Relaxed structures: NiAl on CdSe(000-1)

The contact is strained to fit the semiconductor's face, in one or more orientations, and the learned potential PET-MAD chose the terminations. DFT then relaxed each cell, with the semiconductor's middle held.

A periodic cell with two interfaces (Al60Cd42Ni48Se50), relaxed in r2SCAN:
200
Lattice="-4.3461 7.5277 0 -8.6923 -7.5277 0 -4.2938 0.7661 40.7738" pbc="T T T"
Cd -8.692 -2.509 1.332
Cd -4.346 -2.509 1.332
Cd -10.865 1.255 1.332
Cd -6.519 1.255 1.332
Cd -2.173 1.255 1.332
Cd -4.346 5.018 1.332
Se -10.865 -3.764 2.212
Se -6.519 -3.764 2.212
Se -13.038 0 2.212
Se -8.692 0 2.212
Se -4.346 0 2.212
Se -6.519 3.764 2.212
Cd -10.865 -3.764 4.877
Cd -6.519 -3.764 4.877
Cd -13.038 0 4.877
Cd -8.692 0 4.877
Cd -4.346 0 4.877
Cd -6.519 3.764 4.877
Se -8.692 -2.509 5.757
Se -4.346 -2.509 5.757
Se -10.865 1.255 5.757
Se -6.519 1.255 5.757
Se -2.173 1.255 5.757
Se -4.346 5.018 5.757
Cd -8.703 -2.527 8.393
Cd -4.342 -2.518 8.407
Cd -10.879 1.144 8.437
Cd -2.101 1.212 8.417
Cd -6.511 1.308 8.378
Cd -4.351 5.068 8.416
Se -10.874 -3.781 9.217
Se -6.527 -3.82 9.215
Se -4.351 0.024 9.225
Se -8.613 -0.035 9.261
Se -6.522 3.781 9.316
Se -13.042 -0.034 9.496
Cd -6.426 -4.006 11.788
Cd -10.953 -3.652 11.84
Cd -4.318 0.362 11.798
Cd -8.346 -0.17 11.884
Cd -6.855 3.776 11.935
Cd -13.202 -0.334 12.211
Se -8.781 2.242 12.826
Se -10.423 -1.337 12.871
Se -2.264 1.532 12.916
Se -4.618 4.629 13.009
Se -3.863 -1.836 13.105
Se -12.108 1.765 13.419
Se -7.331 -2.336 13.615
Se -6.027 1.126 13.657
Al -9.935 -1.727 15.287
Al -11.008 -5.574 15.4
Al -8.428 -4.26 15.404
Al -12.537 -3.011 15.419
Al -8.863 2.044 15.406
Al -5.904 -2.961 15.546
Al -7.287 -0.485 15.498
Al -11.379 0.788 15.513
Al -7.728 5.777 15.46
Al -4.796 0.712 15.649
Al -6.26 3.138 15.571
Al -13.876 -0.495 15.675
Ni -10.438 -3.62 16.631
Ni -9.332 0.097 16.693
Ni -11.858 -1.166 16.779
Ni -8.257 3.858 16.808
Ni -7.966 -2.371 16.94
Ni -2.833 0.121 16.888
Ni -13.395 1.437 16.908
Ni -10.853 2.682 16.865
Ni -4.265 2.656 16.864
Ni -5.793 5.105 16.859
Ni -5.415 -1.135 16.955
Ni -6.909 1.373 16.999
Al -10.999 -5.475 18.322
Al -8.49 -4.243 18.34
Al -12.433 -2.997 18.314
Al -9.935 -1.761 18.291
Al -11.37 0.741 18.305
Al -8.872 1.997 18.326
Al -7.744 5.752 18.343
Al -5.948 -3.021 18.365
Al -13.885 -0.511 18.37
Al -7.413 -0.512 18.376
Al -4.858 0.774 18.378
Al -6.294 3.259 18.376
Ni -5.391 -1.139 19.739
Ni -2.851 0.131 19.748
Ni -13.361 1.394 19.745
Ni -10.833 2.62 19.741
Ni -4.288 2.655 19.749
Ni -10.464 -3.62 19.803
Ni -7.959 -2.379 19.786
Ni -11.892 -1.136 19.763
Ni -9.4 0.122 19.771
Ni -6.871 1.387 19.782
Ni -8.292 3.878 19.771
Ni -5.744 5.136 19.764
Al -11.013 -5.532 21.207
Al -8.465 -4.271 21.218
Al -12.464 -3.01 21.224
Al -9.923 -1.748 21.223
Al -13.906 -0.5 21.21
Al -7.38 -0.499 21.23
Al -11.376 0.762 21.212
Al -4.85 0.752 21.216
Al -8.838 2.013 21.224
Al -6.298 3.268 21.235
Al -10.28 4.513 21.218
Al -7.747 5.766 21.213
Ni -10.463 -3.664 22.654
Ni -7.915 -2.381 22.675
Ni -11.919 -1.12 22.672
Ni -5.377 -1.132 22.67
Ni -9.379 0.139 22.677
Ni -2.868 0.106 22.677
Ni -13.382 1.388 22.665
Ni -6.825 1.379 22.684
Ni -10.807 2.642 22.684
Ni -4.314 2.617 22.692
Ni -8.299 3.906 22.705
Ni -5.771 5.16 22.697
Al -9.914 -1.765 24.039
Al -11.027 -5.546 24.08
Al -8.446 -4.272 24.083
Al -12.462 -3.019 24.067
Al -13.893 -0.478 24.101
Al -7.369 -0.496 24.107
Al -4.847 0.724 24.134
Al -11.403 0.772 24.074
Al -8.818 2.009 24.089
Al -6.3 3.278 24.117
Al -10.29 4.532 24.129
Al -7.756 5.768 24.135
Ni -10.449 -3.664 25.416
Ni -11.858 -1.146 25.473
Ni -9.428 0.12 25.471
Ni -7.979 -2.376 25.554
Ni -6.849 1.403 25.593
Ni -13.44 1.462 25.607
Ni -10.794 2.585 25.552
Ni -4.269 2.632 25.584
Ni -8.317 3.874 25.573
Ni -5.753 5.191 25.589
Ni -7.166 7.632 25.564
Ni -5.349 -1.161 25.721
Al -12.435 -2.981 26.87
Al -9.933 -1.766 26.889
Al -13.86 -0.472 26.947
Al -7.394 -0.502 26.928
Al -11.416 0.736 26.936
Al -11.047 -5.473 27.025
Al -8.452 -4.221 26.983
Al -4.871 0.78 26.967
Al -8.827 1.954 26.957
Al -6.282 3.293 26.953
Al -10.293 4.484 26.977
Al -7.713 5.767 27.07
Se -10.79 -3.294 28.751
Se -8.678 0.341 28.869
Se -3.471 0.648 28.936
Se -12.543 -0.102 28.965
Se -11.309 3.653 28.99
Se -7.311 4.201 28.985
Cd -10.89 -2.897 31.444
Cd -12.95 0.863 31.415
Cd -8.531 0.811 31.502
Cd -4.227 0.851 31.494
Cd -10.888 4.54 31.496
Cd -6.502 4.629 31.47
Se -8.724 5.843 32.348
Se -10.736 -5.416 32.364
Se -13.042 -1.677 32.37
Se -8.69 -1.71 32.367
Se -10.749 2.012 32.374
Se -6.395 2.094 32.36
Cd -10.813 -5.507 35.017
Cd -12.986 -1.743 35.017
Cd -8.64 -1.743 35.017
Cd -10.813 2.021 35.017
Cd -6.467 2.021 35.017
Cd -8.64 5.785 35.017
Se -10.813 -2.998 35.897
Se -12.986 0.766 35.897
Se -8.64 0.766 35.897
Se -4.294 0.766 35.897
Se -10.813 4.53 35.897
Se -6.467 4.53 35.897
Cd -10.813 -2.998 38.562
Cd -12.986 0.766 38.562
Cd -8.64 0.766 38.562
Cd -4.294 0.766 38.562
Cd -10.813 4.53 38.562
Cd -6.467 4.53 38.562
Se -12.986 -1.743 39.442
Se -8.64 -1.743 39.442
Se -15.159 2.021 39.442
Se -10.813 2.021 39.442
Se -6.467 2.021 39.442
Se -8.64 5.785 39.442

A periodic cell with two interfaces (Al74Cd48Ni60Se58), relaxed in r2SCAN:
240
Lattice="8.6923 7.5277 0 -10.8653 3.7639 0 -1.7322 4.9565 40.7417" pbc="T T T"
Cd -2.173 1.255 1.332
Cd -8.692 5.019 1.332
Cd -4.346 5.018 1.332
Cd 0 5.019 1.332
Cd 4.346 5.018 1.332
Cd -2.173 8.782 1.332
Cd 2.173 8.782 1.332
Se -6.519 3.764 2.212
Se -2.173 3.764 2.212
Se 2.173 3.764 2.212
Se -4.346 7.528 2.212
Se 0 7.528 2.212
Se 4.346 7.528 2.212
Se -2.173 11.292 2.212
Cd -6.519 3.764 4.877
Cd -2.173 3.764 4.877
Cd 2.173 3.764 4.877
Cd -4.346 7.528 4.877
Cd 0 7.528 4.877
Cd 4.346 7.528 4.877
Cd -2.173 11.292 4.877
Se -8.692 5.019 5.757
Se -4.346 5.018 5.757
Se 0 5.019 5.757
Se 4.346 5.018 5.757
Se -2.173 8.782 5.757
Se 2.173 8.782 5.757
Se 6.519 8.782 5.757
Cd -8.62 4.945 8.421
Cd -4.492 4.959 8.421
Cd 4.3 5.203 8.411
Cd 0.012 5.264 8.368
Cd -1.98 8.666 8.413
Cd 6.5 8.742 8.447
Cd 2.108 8.74 8.451
Se -2.152 3.827 9.005
Se -4.385 7.564 9.021
Se 2.129 3.772 9.102
Se -2.126 11.218 9.233
Se -6.534 3.685 9.507
Se 4.348 7.62 9.521
Se 0.048 7.545 9.581
Cd -5.082 7.669 11.497
Cd -1.988 4.103 11.573
Cd 1.763 3.86 11.659
Cd -1.703 11.079 11.812
Cd 2.845 10.571 12.153
Cd 4.474 8.194 12.268
Se -4.241 5.287 12.388
Se 7.115 9.163 12.438
Se -7.048 9.003 12.688
Se -8.507 5.302 12.819
Se -0.025 5.41 12.94
Se -3.545 9.308 12.946
Se -0.06 9.16 13.262
Al -4.179 5.105 14.81
Al 7.105 9.567 14.844
Al 4.202 9.692 14.82
Al -1.361 4.879 15.008
Al -7.029 5.281 14.97
Al -9.678 5.579 15.016
Al -3.924 7.915 15.01
Al -6.826 8.127 14.986
Al -3.933 10.558 15.038
Al 1.289 4.742 15.098
Al 4.058 7.062 15.071
Al 1.496 9.894 15.083
Al -1.047 7.648 15.152
Al -1.136 10.315 15.204
Ni -2.955 3.518 16.14
Ni -5.639 3.786 16.236
Ni -5.481 6.578 16.211
Ni -2.71 6.34 16.3
Ni -0.159 3.307 16.364
Ni -8.262 6.859 16.421
Ni 5.646 8.345 16.35
Ni -2.494 11.871 16.352
Ni 2.861 8.558 16.52
Ni -5.366 9.343 16.473
Ni 0.333 11.594 16.532
Ni 2.761 5.812 16.568
Ni 0.016 6.096 16.626
Ni -2.574 9.075 16.596
Ni 0.153 8.855 16.777
Al -1.5 4.775 17.927
Al -4.202 5.045 17.852
Al -6.885 5.346 17.927
Al 7.07 9.599 17.918
Al 4.371 9.866 17.905
Al 1.29 4.536 18.013
Al -9.719 5.586 17.956
Al 4.231 7.108 18
Al -4.079 7.774 17.951
Al -6.789 8.052 17.967
Al 1.672 10.143 18.034
Al -3.919 10.623 17.974
Al 1.481 7.319 18.063
Al -1.342 7.542 18.069
Al -1.166 10.385 18.056
Ni -2.646 9.088 19.445
Ni -5.352 9.316 19.427
Ni 0.324 11.651 19.431
Ni -0.18 3.295 19.472
Ni -2.919 3.569 19.491
Ni 2.786 5.793 19.473
Ni -0.029 6.027 19.463
Ni -2.799 6.258 19.479
Ni -5.485 6.542 19.503
Ni -8.229 6.807 19.454
Ni 5.662 8.375 19.507
Ni 2.95 8.621 19.482
Ni 0.165 8.849 19.501
Ni 3.107 11.379 19.524
Ni -2.49 11.886 19.48
Al 1.31 4.555 20.978
Al -1.451 4.812 21.006
Al -4.19 5.075 21.046
Al -6.95 5.325 21.011
Al 4.213 7.069 20.983
Al 1.458 7.32 20.969
Al -1.317 7.574 20.966
Al -4.054 7.833 20.992
Al -6.797 8.077 20.995
Al 7.102 9.593 21.014
Al 4.358 9.842 21.027
Al 1.605 10.11 20.984
Al -1.155 10.354 20.963
Al -3.914 10.585 20.983
Al -1.003 13.104 20.985
Ni -2.884 3.569 22.538
Ni -0.001 6.082 22.486
Ni -2.743 6.347 22.534
Ni -5.499 6.587 22.534
Ni -8.252 6.819 22.529
Ni -10.996 7.066 22.518
Ni 2.888 8.58 22.503
Ni 0.139 8.848 22.474
Ni -2.599 9.097 22.505
Ni -5.346 9.331 22.529
Ni -8.108 9.578 22.513
Ni 3.039 11.346 22.527
Ni 0.285 11.597 22.519
Ni -2.441 11.832 22.506
Ni -5.202 12.078 22.513
Al -1.443 4.844 24.017
Al -4.176 5.071 24.001
Al -6.966 5.327 24.025
Al 1.431 7.343 23.994
Al -1.29 7.587 23.996
Al -4.049 7.864 24.025
Al -6.795 8.065 24.033
Al -9.561 8.334 23.978
Al 4.342 9.834 24.006
Al 1.589 10.079 23.999
Al -1.155 10.354 24.027
Al -3.879 10.571 24.033
Al -6.662 10.838 23.977
Al -0.994 13.068 24.039
Al -3.753 13.333 23.984
Ni -11.004 7.067 25.364
Ni -8.122 9.595 25.384
Ni 3.045 11.373 25.435
Ni -5.206 12.079 25.392
Ni -2.782 6.391 25.511
Ni -5.459 6.537 25.532
Ni 0.115 8.861 25.489
Ni 0 6.081 25.638
Ni 2.889 8.578 25.636
Ni -2.546 9.07 25.597
Ni 5.814 11.077 25.621
Ni 0.337 11.56 25.634
Ni -8.255 6.806 25.667
Ni -5.359 9.328 25.655
Ni -2.432 11.832 25.691
Al -1.416 4.783 27.005
Al -4.146 5.031 27.039
Al 1.468 7.292 27.013
Al -6.877 8.138 27.036
Al -9.577 8.331 26.971
Al 4.376 9.809 26.989
Al 1.624 10.061 27.028
Al -3.958 10.628 27.04
Al -6.67 10.853 26.971
Al -3.758 13.355 26.973
Al -6.914 5.348 27.144
Al -1.296 7.53 27.078
Al -1.021 13.126 27.11
Al -4.13 7.843 27.168
Al -1.163 10.36 27.217
Se -11.036 7.156 28.744
Se 0.33 8.562 28.811
Se -8.198 9.608 28.786
Se 3.155 11.153 28.771
Se -5.366 12.208 28.806
Se -2.496 5.926 28.879
Se -6.001 6.938 28.943
Se -3.209 9.324 28.95
Se -0.405 11.878 29.099
Cd -1.757 4.987 31.349
Cd 2.591 12.529 31.346
Cd -8.222 8.747 31.43
Cd -1.707 12.491 31.352
Cd -3.912 8.74 31.495
Cd -6.038 12.526 31.474
Cd 0.438 8.707 31.552
Se -3.938 6.224 32.326
Se 0.426 6.175 32.307
Se -6.072 10.015 32.324
Se 2.632 9.998 32.303
Se -3.846 13.78 32.283
Se 0.456 13.787 32.309
Se -1.715 9.999 32.367
Cd -3.905 6.211 34.985
Cd 0.441 6.211 34.985
Cd -6.078 9.975 34.985
Cd -1.732 9.975 34.985
Cd 2.614 9.975 34.985
Cd -3.905 13.739 34.985
Cd 0.441 13.739 34.985
Se -1.732 4.956 35.865
Se -8.251 8.72 35.865
Se -3.905 8.72 35.865
Se 0.441 8.72 35.865
Se -6.078 12.484 35.865
Se -1.732 12.484 35.865
Se 2.614 12.484 35.865
Cd -1.732 4.956 38.53
Cd -8.251 8.72 38.53
Cd -3.905 8.72 38.53
Cd 0.441 8.72 38.53
Cd -6.078 12.484 38.53
Cd -1.732 12.484 38.53
Cd 2.614 12.484 38.53
Se -3.905 6.211 39.409
Se -10.425 9.975 39.409
Se -6.078 9.975 39.409
Se -1.732 9.975 39.409
Se 2.614 9.975 39.409
Se -3.905 13.739 39.409
Se 0.441 13.739 39.409
